Relaxed structures from a DFT study of these cases:
- a 2-atom Sb cluster on α-cristobalite SiO2(101) with 4.9 single silanols per nm²
- a single Sb adatom on α-cristobalite SiO2(101) with 4.9 single silanols per nm²
- a 3-atom Sb cluster on α-cristobalite SiO2(101) with 4.9 single silanols per nm²
- a 4-atom Sb cluster on α-cristobalite SiO2(101) with 4.9 single silanols per nm²
- a 5-atom Sb cluster on α-cristobalite SiO2(101) with 4.9 single silanols per nm²
- a 6-atom Sb cluster on α-cristobalite SiO2(101) with 4.9 single silanols per nm²

They can include metastable forms and reference structures, such as a clean host or a free molecule. Learned potentials proposed many of the starting structures, and made any amorphous part.

A slab (H16O64Sb3Si32, net moment 1 μB), relaxed in r2SCAN+rVV10 with the first 40 atoms held:
115
Lattice="12.8567 0 0 -2.0524 12.6918 0 0 0 26.8" pbc="T T F"
H 7.08 2.814 2
H 3.353 5.987 2
H -0.375 9.16 2
H 8.755 12.333 2
H 1.73 0.184 2.474
H 10.859 3.357 2.474
H 7.132 6.53 2.474
H 3.405 9.703 2.474
O 5.86 1.102 3.332
O 2.133 4.275 3.332
O 11.262 7.448 3.332
O 7.535 10.621 3.332
Si 6.589 2.542 3.355
Si 2.862 5.715 3.355
Si -0.866 8.888 3.355
Si 8.264 12.061 3.355
Si 2.254 0.294 3.843
O 9.267 0.518 3.774
Si 11.383 3.467 3.843
O 5.539 3.691 3.774
Si 7.656 6.64 3.843
O 1.812 6.864 3.774
Si 3.929 9.813 3.843
O 10.941 10.037 3.774
O 0 2.816 3.898
O 9.129 5.989 3.898
O 5.402 9.162 3.898
O 1.675 12.335 3.898
Si 5.232 0.017 4.345
O 2.383 1.84 4.29
Si 1.505 3.19 4.345
O 11.512 5.013 4.29
Si 10.634 6.363 4.345
O 7.785 8.186 4.29
Si 6.907 9.536 4.345
O 4.058 11.359 4.29
O 7.806 2.578 4.414
O 4.078 5.75 4.414
O 0.351 8.923 4.414
O 9.48 12.096 4.414
Si 10.782 11.239 4.85
Si 9.105 1.718 4.852
O 10.406 2.675 4.863
Si 5.377 4.892 4.852
O 6.679 5.848 4.864
Si 1.651 8.064 4.853
O 2.952 9.021 4.864
O -0.775 12.196 4.862
O 5.249 0.664 5.822
O 1.528 3.84 5.82
O 10.626 7.001 5.83
O 6.922 10.178 5.824
O 8.922 1.126 6.343
O 5.182 4.311 6.347
O 1.462 7.486 6.35
O 10.61 10.663 6.349
O 0.034 2.214 7.233
O 1.737 11.712 7.249
Si 4.576 0.436 7.265
Si 0.842 3.616 7.257
O 9.17 5.39 7.305
Si 9.969 6.797 7.289
O 5.449 8.537 7.252
Si 6.241 9.949 7.264
O 3.563 1.65 7.596
O -0.158 4.84 7.579
O 8.982 8.029 7.631
O 5.233 11.17 7.585
Si 9.393 1.361 7.876
Si 5.661 4.528 7.88
Si 1.94 7.707 7.882
Si 11.084 10.91 7.877
O 10.863 0.75 8.142
O 7.124 3.901 8.127
O 3.407 7.09 8.135
O 9.514 2.933 8.209
O 5.789 6.098 8.233
O 2.063 9.277 8.235
O -0.312 10.29 8.162
O -1.646 12.484 8.214
O 5.738 0.461 8.393
Si 12.407 1.153 8.365
O 1.997 3.625 8.391
Si 8.665 4.295 8.397
O 11.151 6.818 8.396
Si 4.954 7.471 8.376
O 7.395 9.975 8.396
Si 1.242 10.657 8.383
Si 3.325 2.771 8.743
Si -0.39 5.946 8.743
Si 5.009 12.29 8.737
O 8.336 0.589 8.828
O 4.595 3.767 8.832
O 0.884 6.94 8.84
Si 8.742 9.163 8.768
O 10.009 10.169 8.831
O -0.215 1.817 9.835
O 8.842 4.88 9.897
O 5.179 8.125 9.85
O 1.502 11.313 9.851
H 0.693 1.773 10.168
O 2.966 2.062 10.165
H 9.745 4.972 10.226
O -0.726 5.212 10.156
H 6.062 8.02 10.228
O 8.413 8.518 10.221
H 2.416 11.275 10.167
O 4.658 11.571 10.157
H -0.337 4.346 10.32
H 3.449 1.267 10.41
H 5.118 10.754 10.372
H 9.144 8.158 10.741
Sb -1.033 8.531 11.843
Sb -1.435 11.354 11.921
Sb 10.194 9.744 13.676

A slab (H16O64Sb3Si32, net moment 1 μB), relaxed in r2SCAN+rVV10 with the first 40 atoms held:
115
Lattice="12.8567 0 0 -2.0524 12.6918 0 0 0 26.8" pbc="T T F"
H 7.08 2.814 2
H 3.353 5.987 2
H -0.375 9.16 2
H 8.755 12.333 2
H 1.73 0.184 2.474
H 10.859 3.357 2.474
H 7.132 6.53 2.474
H 3.405 9.703 2.474
O 5.86 1.102 3.332
O 2.133 4.275 3.332
O 11.262 7.448 3.332
O 7.535 10.621 3.332
Si 6.589 2.542 3.355
Si 2.862 5.715 3.355
Si -0.866 8.888 3.355
Si 8.264 12.061 3.355
Si 2.254 0.294 3.843
O 9.267 0.518 3.774
Si 11.383 3.467 3.843
O 5.539 3.691 3.774
Si 7.656 6.64 3.843
O 1.812 6.864 3.774
Si 3.929 9.813 3.843
O 10.941 10.037 3.774
O 0 2.816 3.898
O 9.129 5.989 3.898
O 5.402 9.162 3.898
O 1.675 12.335 3.898
Si 5.232 0.017 4.345
O 2.383 1.84 4.29
Si 1.505 3.19 4.345
O 11.512 5.013 4.29
Si 10.634 6.363 4.345
O 7.785 8.186 4.29
Si 6.907 9.536 4.345
O 4.058 11.359 4.29
O 7.806 2.578 4.414
O 4.078 5.75 4.414
O 0.351 8.923 4.414
O 9.48 12.096 4.414
Si 10.776 11.238 4.848
Si 9.107 1.721 4.853
O 10.409 2.676 4.863
Si 5.378 4.892 4.854
O 6.68 5.847 4.864
Si 1.648 8.065 4.853
O 2.953 9.018 4.865
O -0.774 12.188 4.866
O 5.263 0.63 5.837
O 1.531 3.827 5.826
O 10.673 7.011 5.818
O 6.917 10.167 5.831
O 10.541 10.658 6.336
O 8.934 1.16 6.357
O 5.188 4.323 6.355
O 1.436 7.502 6.353
O 0.13 2.115 7.236
O 9.216 5.318 7.193
Si 9.997 6.735 7.249
Si 4.624 0.379 7.295
Si 0.881 3.55 7.272
O 5.473 8.507 7.262
Si 6.261 9.923 7.282
O 1.782 11.655 7.282
O 3.604 1.59 7.623
O -0.163 4.732 7.624
O 8.963 7.925 7.59
O 5.26 11.136 7.639
Si 9.422 1.37 7.889
Si 5.671 4.524 7.889
Si 1.92 7.675 7.889
Si 11.054 10.827 7.859
O -0.334 10.181 8.015
O 10.892 0.752 8.127
O 7.15 3.921 8.116
O 3.394 7.058 8.085
O 9.54 2.935 8.277
O 5.779 6.088 8.28
O 2.025 9.228 8.326
O -1.662 12.382 8.272
O 5.779 0.394 8.423
Si 12.445 1.089 8.376
O 2.045 3.581 8.394
Si 8.693 4.305 8.353
O 11.151 6.741 8.381
Si 4.927 7.458 8.377
O 7.436 9.916 8.396
Si 1.185 10.61 8.364
Si 8.749 9.045 8.738
O 8.371 0.603 8.836
Si 3.368 2.722 8.758
O 4.634 3.724 8.839
Si -0.393 5.873 8.752
O 0.886 6.858 8.831
O 10.024 10.036 8.825
Si 5.077 12.264 8.797
O -0.176 1.772 9.838
O 8.904 5.043 9.797
O 1.337 11.362 9.8
O 5.046 8.128 9.854
H 0.731 1.731 10.173
O 3.019 2.014 10.183
H 9.795 4.977 10.168
O -0.752 5.177 10.181
H 8.663 7.351 10.193
H 5.933 8.24 10.214
O 8.452 8.295 10.161
O 4.984 11.6 10.266
H 3.469 1.185 10.378
H -0.358 4.318 10.368
H 4.47 10.793 10.358
H 0.865 10.968 10.55
Sb -0.489 8.696 11.812
Sb -1.569 11.353 12.147
Sb 9.903 9.156 12.833

A slab (H16O64Sb3Si32, net moment 1 μB), relaxed in r2SCAN+rVV10 with the first 40 atoms held:
115
Lattice="12.8567 0 0 -2.0524 12.6918 0 0 0 26.8" pbc="T T F"
H 7.08 2.814 2
H 3.353 5.987 2
H -0.375 9.16 2
H 8.755 12.333 2
H 1.73 0.184 2.474
H 10.859 3.357 2.474
H 7.132 6.53 2.474
H 3.405 9.703 2.474
O 5.86 1.102 3.332
O 2.133 4.275 3.332
O 11.262 7.448 3.332
O 7.535 10.621 3.332
Si 6.589 2.542 3.355
Si 2.862 5.715 3.355
Si -0.866 8.888 3.355
Si 8.264 12.061 3.355
Si 2.254 0.294 3.843
O 9.267 0.518 3.774
Si 11.383 3.467 3.843
O 5.539 3.691 3.774
Si 7.656 6.64 3.843
O 1.812 6.864 3.774
Si 3.929 9.813 3.843
O 10.941 10.037 3.774
O 0 2.816 3.898
O 9.129 5.989 3.898
O 5.402 9.162 3.898
O 1.675 12.335 3.898
Si 5.232 0.017 4.345
O 2.383 1.84 4.29
Si 1.505 3.19 4.345
O 11.512 5.013 4.29
Si 10.634 6.363 4.345
O 7.785 8.186 4.29
Si 6.907 9.536 4.345
O 4.058 11.359 4.29
O 7.806 2.578 4.414
O 4.078 5.75 4.414
O 0.351 8.923 4.414
O 9.48 12.096 4.414
Si 1.646 8.066 4.849
Si 9.104 1.719 4.854
O 10.408 2.673 4.863
Si 5.377 4.893 4.854
O 6.68 5.847 4.864
O 2.954 9.014 4.865
Si 10.781 11.239 4.851
O -0.774 12.195 4.862
O 5.273 0.656 5.823
O 1.538 3.822 5.829
O 10.646 6.998 5.827
O 6.936 10.147 5.838
O 1.401 7.501 6.342
O 8.907 1.153 6.355
O 5.177 4.334 6.357
O 10.602 10.675 6.352
O 0.06 2.152 7.215
O 1.802 11.628 7.209
Si 4.607 0.37 7.256
Si 0.863 3.557 7.264
O 9.206 5.329 7.251
Si 9.989 6.749 7.276
O 5.488 8.495 7.285
Si 6.296 9.902 7.296
O 3.557 1.551 7.59
O -0.145 4.766 7.612
O 8.976 7.953 7.628
O 5.28 11.117 7.62
Si 9.385 1.351 7.891
Si 5.646 4.51 7.898
Si 1.915 7.668 7.865
Si 11.085 10.883 7.885
O 3.383 7.017 8.003
O 10.858 0.736 8.117
O 7.124 3.91 8.119
O -0.296 10.275 8.118
O 9.5 2.914 8.284
O 5.734 6.064 8.338
O 2.06 9.222 8.289
O -1.655 12.449 8.271
O 5.758 0.402 8.392
Si 12.4 1.123 8.362
O 2.016 3.532 8.402
Si 8.666 4.293 8.382
O 11.162 6.753 8.387
Si 4.898 7.447 8.367
O 7.451 9.91 8.423
Si 1.255 10.619 8.361
Si 3.344 2.674 8.737
O 8.342 0.561 8.843
O 4.605 3.678 8.82
Si -0.385 5.887 8.757
O 0.888 6.885 8.839
Si 8.796 9.076 8.792
O 10.036 10.111 8.83
Si 5.032 12.241 8.759
O -0.254 1.831 9.819
O 8.833 4.982 9.849
O 5.032 8.204 9.802
O 1.483 11.345 9.809
H 3.306 0.978 10.195
H 0.627 1.746 10.204
O 3.06 1.913 10.158
H 9.732 5.036 10.198
O -0.718 5.168 10.178
H 2.382 11.285 10.161
O 4.683 11.523 10.178
H -0.401 4.266 10.301
H 8.387 7.48 10.295
O 8.687 8.393 10.25
H 5.098 10.67 10.349
H 4.848 7.665 10.585
Sb 2.854 5.813 11.78
Sb 5.672 5.247 12.103
Sb 3.768 3.5 12.844

A slab (H16O64Sb3Si32, net moment 1 μB), relaxed in r2SCAN+rVV10 with the first 40 atoms held:
115
Lattice="12.8567 0 0 -2.0524 12.6918 0 0 0 26.8" pbc="T T F"
H 7.08 2.814 2
H 3.353 5.987 2
H -0.375 9.16 2
H 8.755 12.333 2
H 1.73 0.184 2.474
H 10.859 3.357 2.474
H 7.132 6.53 2.474
H 3.405 9.703 2.474
O 5.86 1.102 3.332
O 2.133 4.275 3.332
O 11.262 7.448 3.332
O 7.535 10.621 3.332
Si 6.589 2.542 3.355
Si 2.862 5.715 3.355
Si -0.866 8.888 3.355
Si 8.264 12.061 3.355
Si 2.254 0.294 3.843
O 9.267 0.518 3.774
Si 11.383 3.467 3.843
O 5.539 3.691 3.774
Si 7.656 6.64 3.843
O 1.812 6.864 3.774
Si 3.929 9.813 3.843
O 10.941 10.037 3.774
O 0 2.816 3.898
O 9.129 5.989 3.898
O 5.402 9.162 3.898
O 1.675 12.335 3.898
Si 5.232 0.017 4.345
O 2.383 1.84 4.29
Si 1.505 3.19 4.345
O 11.512 5.013 4.29
Si 10.634 6.363 4.345
O 7.785 8.186 4.29
Si 6.907 9.536 4.345
O 4.058 11.359 4.29
O 7.806 2.578 4.414
O 4.078 5.75 4.414
O 0.351 8.923 4.414
O 9.48 12.096 4.414
Si 9.105 1.718 4.852
O 10.406 2.676 4.863
Si 5.378 4.891 4.853
O 6.679 5.848 4.864
Si 1.651 8.065 4.853
O 2.953 9.022 4.864
Si 10.782 11.24 4.85
O -0.775 12.197 4.863
O 5.249 0.666 5.821
O 1.529 3.84 5.819
O 10.624 7.001 5.83
O 6.921 10.178 5.823
O 8.922 1.127 6.344
O 5.184 4.312 6.349
O 1.463 7.489 6.352
O 10.611 10.666 6.351
O 0.033 2.212 7.229
O 5.449 8.534 7.249
O 1.737 11.709 7.242
Si 4.573 0.435 7.262
Si 0.84 3.615 7.255
O 9.167 5.388 7.303
Si 9.966 6.795 7.288
Si 6.238 9.948 7.261
O 3.558 1.646 7.591
O -0.162 4.838 7.576
O 8.978 8.027 7.63
O 5.227 11.167 7.582
Si 9.389 1.361 7.879
Si 5.656 4.529 7.884
Si 1.936 7.709 7.887
Si 11.081 10.913 7.881
O 10.859 0.754 8.15
O 7.119 3.905 8.136
O 3.404 7.096 8.143
O 9.506 2.933 8.212
O 5.781 6.098 8.239
O 2.055 9.278 8.244
O -0.314 10.298 8.17
O -1.654 12.486 8.222
O 5.734 0.461 8.389
Si 12.402 1.157 8.367
O 1.993 3.623 8.39
Si 8.661 4.297 8.4
O 11.148 6.815 8.395
Si 4.951 7.475 8.378
O 7.393 9.977 8.393
Si 1.24 10.663 8.383
Si 3.32 2.766 8.741
Si -0.394 5.942 8.741
Si 5.004 12.286 8.734
O 8.331 0.585 8.828
O 4.589 3.762 8.831
O 0.879 6.936 8.839
Si 8.738 9.162 8.765
O 10.006 10.166 8.831
O -0.213 1.832 9.832
O 5.184 8.137 9.849
O 1.509 11.333 9.845
O 8.849 4.887 9.896
H 0.698 1.796 10.157
O 2.957 2.046 10.158
H 9.755 4.977 10.218
O -0.732 5.203 10.151
H 6.072 8.043 10.217
O 8.399 8.517 10.216
H 2.426 11.3 10.154
O 4.646 11.562 10.15
H -0.365 4.325 10.3
H 3.404 1.221 10.373
H 5.085 10.729 10.352
H 9.125 8.149 10.737
Sb -1.013 8.565 11.807
Sb -1.437 11.384 11.966
Sb 10.131 9.686 13.607

A slab (H16O64Sb3Si32, net moment 1 μB), relaxed in r2SCAN+rVV10 with the first 40 atoms held:
115
Lattice="12.8567 0 0 -2.0524 12.6918 0 0 0 26.8" pbc="T T F"
H 7.08 2.814 2
H 3.353 5.987 2
H -0.375 9.16 2
H 8.755 12.333 2
H 1.73 0.184 2.474
H 10.859 3.357 2.474
H 7.132 6.53 2.474
H 3.405 9.703 2.474
O 5.86 1.102 3.332
O 2.133 4.275 3.332
O 11.262 7.448 3.332
O 7.535 10.621 3.332
Si 6.589 2.542 3.355
Si 2.862 5.715 3.355
Si -0.866 8.888 3.355
Si 8.264 12.061 3.355
Si 2.254 0.294 3.843
O 9.267 0.518 3.774
Si 11.383 3.467 3.843
O 5.539 3.691 3.774
Si 7.656 6.64 3.843
O 1.812 6.864 3.774
Si 3.929 9.813 3.843
O 10.941 10.037 3.774
O 0 2.816 3.898
O 9.129 5.989 3.898
O 5.402 9.162 3.898
O 1.675 12.335 3.898
Si 5.232 0.017 4.345
O 2.383 1.84 4.29
Si 1.505 3.19 4.345
O 11.512 5.013 4.29
Si 10.634 6.363 4.345
O 7.785 8.186 4.29
Si 6.907 9.536 4.345
O 4.058 11.359 4.29
O 7.806 2.578 4.414
O 4.078 5.75 4.414
O 0.351 8.923 4.414
O 9.48 12.096 4.414
Si 10.782 11.24 4.848
Si 9.105 1.718 4.852
O 10.406 2.675 4.863
Si 5.377 4.892 4.851
O 6.679 5.848 4.864
Si 1.651 8.064 4.852
O 2.952 9.022 4.864
O -0.775 12.196 4.863
O 5.246 0.661 5.825
O 1.532 3.837 5.821
O 10.624 7 5.831
O 6.924 10.177 5.824
O 8.921 1.125 6.343
O 5.183 4.309 6.345
O 1.462 7.482 6.347
O 10.61 10.659 6.344
O 0.041 2.208 7.236
O 5.454 8.532 7.249
Si 4.582 0.435 7.273
Si 0.846 3.612 7.258
O 9.187 5.381 7.312
Si 9.976 6.793 7.295
Si 6.246 9.943 7.266
O 1.747 11.708 7.266
O 3.568 1.646 7.61
O -0.157 4.832 7.58
O 8.985 8.019 7.647
O 5.236 11.162 7.591
Si 9.401 1.353 7.874
Si 5.673 4.526 7.874
Si 1.949 7.695 7.878
Si 11.088 10.906 7.87
O 10.871 0.737 8.131
O 7.133 3.892 8.113
O 3.417 7.077 8.122
O 9.524 2.923 8.213
O 5.805 6.095 8.23
O 2.072 9.265 8.234
O -0.309 10.278 8.15
O -1.633 12.478 8.207
O 5.747 0.46 8.396
Si 12.413 1.141 8.362
O 2 3.62 8.393
Si 8.672 4.285 8.398
O 11.163 6.818 8.396
Si 4.962 7.463 8.371
O 7.397 9.963 8.4
Si 1.244 10.639 8.38
Si 3.334 2.778 8.748
Si -0.382 5.94 8.743
Si 5.016 12.284 8.741
O 8.346 0.579 8.83
O 4.607 3.769 8.831
O 0.899 6.923 8.837
Si 8.751 9.162 8.777
O 10.011 10.174 8.825
O -0.217 1.795 9.837
O 5.177 8.116 9.847
O 8.833 4.864 9.901
O 1.484 11.281 9.863
H 0.683 1.735 10.185
O 2.98 2.087 10.181
H 9.731 4.97 10.237
O -0.726 5.207 10.155
H 6.051 8.001 10.24
O 8.44 8.536 10.24
H 2.395 11.248 10.188
O 4.658 11.572 10.162
H -0.322 4.352 10.333
H 5.13 10.766 10.392
H 3.537 1.366 10.486
H 9.184 8.273 10.798
Sb -0.979 8.401 11.891
Sb -1.013 11.127 11.86
Sb -0.372 9.968 14.192

A slab (H16O64Sb3Si32, net moment 1 μB), relaxed in PBEsol with the first 40 atoms held:
115
Lattice="12.8567 0 0 -2.0524 12.6918 0 0 0 26.8" pbc="T T F"
H 7.08 2.814 2
H 3.353 5.987 2
H -0.375 9.16 2
H 8.755 12.333 2
H 1.73 0.184 2.474
H 10.859 3.357 2.474
H 7.132 6.53 2.474
H 3.405 9.703 2.474
O 5.86 1.102 3.332
O 2.133 4.275 3.332
O 11.262 7.448 3.332
O 7.535 10.621 3.332
Si 6.589 2.542 3.355
Si 2.862 5.715 3.355
Si -0.866 8.888 3.355
Si 8.264 12.061 3.355
Si 2.254 0.294 3.843
O 9.267 0.518 3.774
Si 11.383 3.467 3.843
O 5.539 3.691 3.774
Si 7.656 6.64 3.843
O 1.812 6.864 3.774
Si 3.929 9.813 3.843
O 10.941 10.037 3.774
O 0 2.816 3.898
O 9.129 5.989 3.898
O 5.402 9.162 3.898
O 1.675 12.335 3.898
Si 5.232 0.017 4.345
O 2.383 1.84 4.29
Si 1.505 3.19 4.345
O 11.512 5.013 4.29
Si 10.634 6.363 4.345
O 7.785 8.186 4.29
Si 6.907 9.536 4.345
O 4.058 11.359 4.29
O 7.806 2.578 4.414
O 4.078 5.75 4.414
O 0.351 8.923 4.414
O 9.48 12.096 4.414
Si 9.111 1.721 4.867
O 10.416 2.678 4.879
Si 5.38 4.891 4.87
O 6.686 5.848 4.88
Si 1.65 8.064 4.871
O 2.96 9.018 4.881
Si 10.778 11.237 4.862
O -0.767 12.188 4.882
O 1.538 3.829 5.833
O 10.675 7.012 5.826
O 6.919 10.155 5.846
O 5.263 0.611 5.854
O 8.942 1.181 6.389
O 5.192 4.331 6.385
O 1.437 7.522 6.389
O 10.527 10.675 6.363
O 0.129 2.104 7.245
O 9.197 5.313 7.199
Si 4.62 0.367 7.319
Si 0.878 3.548 7.28
Si 9.986 6.732 7.257
O 5.442 8.501 7.283
Si 6.251 9.913 7.301
O 1.764 11.645 7.331
O 3.598 1.591 7.624
O -0.179 4.731 7.617
O 8.947 7.93 7.588
O 5.255 11.142 7.646
Si 9.413 1.395 7.935
Si 5.653 4.532 7.936
Si 1.892 7.687 7.945
Si 11.028 10.837 7.9
O -0.361 10.176 8.061
O 10.886 0.781 8.206
O 7.137 3.938 8.195
O 3.369 7.07 8.171
O 5.755 6.096 8.344
O -1.679 12.389 8.342
Si 12.448 1.116 8.43
O 9.531 2.96 8.35
O 2.041 3.597 8.412
Si 8.685 4.338 8.407
O 11.136 6.749 8.403
Si 4.909 7.476 8.438
O 1.993 9.236 8.42
O 7.41 9.901 8.44
Si 1.15 10.624 8.438
O 5.768 0.394 8.463
Si 3.351 2.707 8.779
Si -0.418 5.852 8.771
Si 8.734 9.026 8.768
Si 5.074 12.257 8.828
O 8.358 0.616 8.878
O 4.621 3.713 8.889
O 0.86 6.845 8.881
O 9.997 10.039 8.87
O 8.937 5.121 9.833
O -0.129 1.84 9.875
O 5.073 8.169 9.909
O 1.269 11.406 9.87
H 0.814 1.824 10.154
O 2.96 1.965 10.188
O -0.813 5.116 10.181
H 9.865 5.067 10.153
H 8.62 7.276 10.165
O 8.443 8.243 10.185
H 5.991 8.273 10.225
H 3.321 1.064 10.304
H -0.497 4.197 10.291
O 4.99 11.577 10.297
H 4.543 10.717 10.362
H 0.789 10.994 10.626
Sb -0.364 8.705 11.956
Sb -1.529 11.322 12.278
Sb 9.962 9.08 12.816

A slab (H16O64Sb3Si32, net moment 1 μB), relaxed in rev-vdW-DF2 with the first 40 atoms held:
115
Lattice="12.8567 0 0 -2.0524 12.6918 0 0 0 26.8" pbc="T T F"
H 7.08 2.814 2
H 3.353 5.987 2
H -0.375 9.16 2
H 8.755 12.333 2
H 1.73 0.184 2.474
H 10.859 3.357 2.474
H 7.132 6.53 2.474
H 3.405 9.703 2.474
O 5.86 1.102 3.332
O 2.133 4.275 3.332
O 11.262 7.448 3.332
O 7.535 10.621 3.332
Si 6.589 2.542 3.355
Si 2.862 5.715 3.355
Si -0.866 8.888 3.355
Si 8.264 12.061 3.355
Si 2.254 0.294 3.843
O 9.267 0.518 3.774
Si 11.383 3.467 3.843
O 5.539 3.691 3.774
Si 7.656 6.64 3.843
O 1.812 6.864 3.774
Si 3.929 9.813 3.843
O 10.941 10.037 3.774
O 0 2.816 3.898
O 9.129 5.989 3.898
O 5.402 9.162 3.898
O 1.675 12.335 3.898
Si 5.232 0.017 4.345
O 2.383 1.84 4.29
Si 1.505 3.19 4.345
O 11.512 5.013 4.29
Si 10.634 6.363 4.345
O 7.785 8.186 4.29
Si 6.907 9.536 4.345
O 4.058 11.359 4.29
O 7.806 2.578 4.414
O 4.078 5.75 4.414
O 0.351 8.923 4.414
O 9.48 12.096 4.414
Si 9.108 1.717 4.872
O 10.417 2.677 4.89
Si 5.379 4.888 4.874
O 6.688 5.848 4.891
Si 1.649 8.061 4.874
O 2.961 9.019 4.892
Si 10.777 11.234 4.867
O -0.765 12.188 4.893
O 5.266 0.634 5.85
O 1.535 3.835 5.836
O 10.675 7.018 5.828
O 6.917 10.172 5.843
O 8.925 1.151 6.385
O 5.178 4.311 6.382
O 1.425 7.492 6.382
O 10.526 10.649 6.363
O 9.222 5.301 7.214
Si 4.621 0.377 7.315
O 0.141 2.096 7.255
Si 0.878 3.549 7.288
Si 9.994 6.735 7.266
O 5.477 8.49 7.289
Si 6.258 9.922 7.304
O 1.788 11.636 7.309
O 3.58 1.585 7.637
O -0.189 4.726 7.635
O 8.938 7.922 7.603
O 5.236 11.133 7.661
Si 9.431 1.353 7.925
Si 5.679 4.503 7.925
Si 1.925 7.654 7.927
Si 11.06 10.805 7.893
O -0.326 10.133 8.031
O 7.161 3.875 8.143
O 3.403 7.013 8.112
O 10.904 0.709 8.153
O 9.579 2.924 8.328
O 5.814 6.072 8.329
O -1.626 12.364 8.324
Si 12.46 1.072 8.415
O 2.042 3.603 8.426
Si 8.706 4.29 8.393
O 11.148 6.763 8.414
Si 4.936 7.439 8.421
O 2.055 9.211 8.382
O 7.434 9.936 8.432
Si 1.19 10.591 8.405
O 5.772 0.414 8.462
Si 3.356 2.713 8.794
Si -0.407 5.861 8.787
Si 8.739 9.035 8.777
Si 5.067 12.258 8.84
O 8.378 0.592 8.891
O 4.641 3.706 8.894
O 0.891 6.837 8.887
O 10.031 10.017 8.881
O 8.904 5.046 9.844
O -0.172 1.774 9.884
O 5.043 8.117 9.908
O 1.312 11.356 9.851
H 0.75 1.745 10.214
O 2.98 1.989 10.219
H 9.809 4.985 10.214
O -0.793 5.146 10.214
H 8.615 7.306 10.211
O 8.424 8.266 10.201
H 5.94 8.223 10.274
O 4.965 11.586 10.317
H 3.406 1.129 10.393
H -0.432 4.255 10.374
H 4.452 10.766 10.401
H 0.834 10.946 10.605
Sb -0.421 8.684 11.963
Sb -1.572 11.343 12.275
Sb 9.913 9.104 12.899

A slab (H16O64Sb3Si32, net moment 1 μB), relaxed in PBEsol with the first 40 atoms held:
115
Lattice="12.8567 0 0 -2.0524 12.6918 0 0 0 26.8" pbc="T T F"
H 7.08 2.814 2
H 3.353 5.987 2
H -0.375 9.16 2
H 8.755 12.333 2
H 1.73 0.184 2.474
H 10.859 3.357 2.474
H 7.132 6.53 2.474
H 3.405 9.703 2.474
O 5.86 1.102 3.332
O 2.133 4.275 3.332
O 11.262 7.448 3.332
O 7.535 10.621 3.332
Si 6.589 2.542 3.355
Si 2.862 5.715 3.355
Si -0.866 8.888 3.355
Si 8.264 12.061 3.355
Si 2.254 0.294 3.843
O 9.267 0.518 3.774
Si 11.383 3.467 3.843
O 5.539 3.691 3.774
Si 7.656 6.64 3.843
O 1.812 6.864 3.774
Si 3.929 9.813 3.843
O 10.941 10.037 3.774
O 0 2.816 3.898
O 9.129 5.989 3.898
O 5.402 9.162 3.898
O 1.675 12.335 3.898
Si 5.232 0.017 4.345
O 2.383 1.84 4.29
Si 1.505 3.19 4.345
O 11.512 5.013 4.29
Si 10.634 6.363 4.345
O 7.785 8.186 4.29
Si 6.907 9.536 4.345
O 4.058 11.359 4.29
O 7.806 2.578 4.414
O 4.078 5.75 4.414
O 0.351 8.923 4.414
O 9.48 12.096 4.414
Si 9.108 1.716 4.867
O 10.412 2.677 4.88
Si 5.38 4.891 4.869
O 6.686 5.849 4.88
Si 1.654 8.063 4.868
O 2.958 9.024 4.88
Si 10.785 11.24 4.864
O -0.767 12.197 4.879
O 5.245 0.659 5.833
O 1.538 3.844 5.824
O 10.611 6.994 5.844
O 6.926 10.18 5.83
O 8.927 1.122 6.369
O 5.19 4.331 6.383
O 1.467 7.497 6.38
O 10.616 10.683 6.38
O 0.013 2.219 7.231
Si 4.57 0.441 7.284
Si 0.829 3.625 7.256
Si 9.959 6.803 7.318
O 5.439 8.528 7.256
Si 6.231 9.947 7.269
O 1.726 11.712 7.291
O 9.145 5.397 7.353
O 3.549 1.659 7.602
O -0.181 4.853 7.555
O 5.205 11.169 7.572
O 8.978 8.048 7.665
Si 9.377 1.36 7.918
Si 5.644 4.547 7.935
Si 1.923 7.71 7.931
Si 11.067 10.943 7.923
O 10.855 0.766 8.222
O 7.103 3.914 8.22
O 3.398 7.11 8.216
O -0.333 10.313 8.246
O 9.49 2.935 8.252
O 5.776 6.116 8.315
O 2.038 9.282 8.305
O -1.646 12.518 8.275
O 5.733 0.482 8.418
Si 12.402 1.193 8.412
O 1.976 3.648 8.405
O 11.147 6.832 8.428
Si 4.951 7.504 8.433
O 7.375 9.994 8.416
Si 1.229 10.674 8.447
Si 8.653 4.309 8.469
Si 3.297 2.773 8.762
Si -0.407 5.924 8.761
Si 8.726 9.182 8.81
Si 4.988 12.267 8.753
O 8.325 0.562 8.871
O 4.568 3.772 8.881
O 0.874 6.917 8.886
O 9.984 10.208 8.881
O -0.175 1.905 9.863
O 5.208 8.217 9.886
O 1.513 11.341 9.922
O 8.883 4.879 9.973
H 0.768 1.885 10.141
O -0.77 5.131 10.147
O 2.892 2.038 10.172
H -0.466 4.205 10.219
H 9.816 4.992 10.244
H 6.123 8.144 10.229
H 2.462 11.333 10.185
O 4.59 11.505 10.15
O 8.368 8.556 10.268
H 4.956 10.608 10.276
H 3.31 1.178 10.357
H 9.105 8.296 10.866
Sb -0.971 10.772 11.995
Sb 11.513 8.062 12.131
Sb -0.645 9.633 14.386
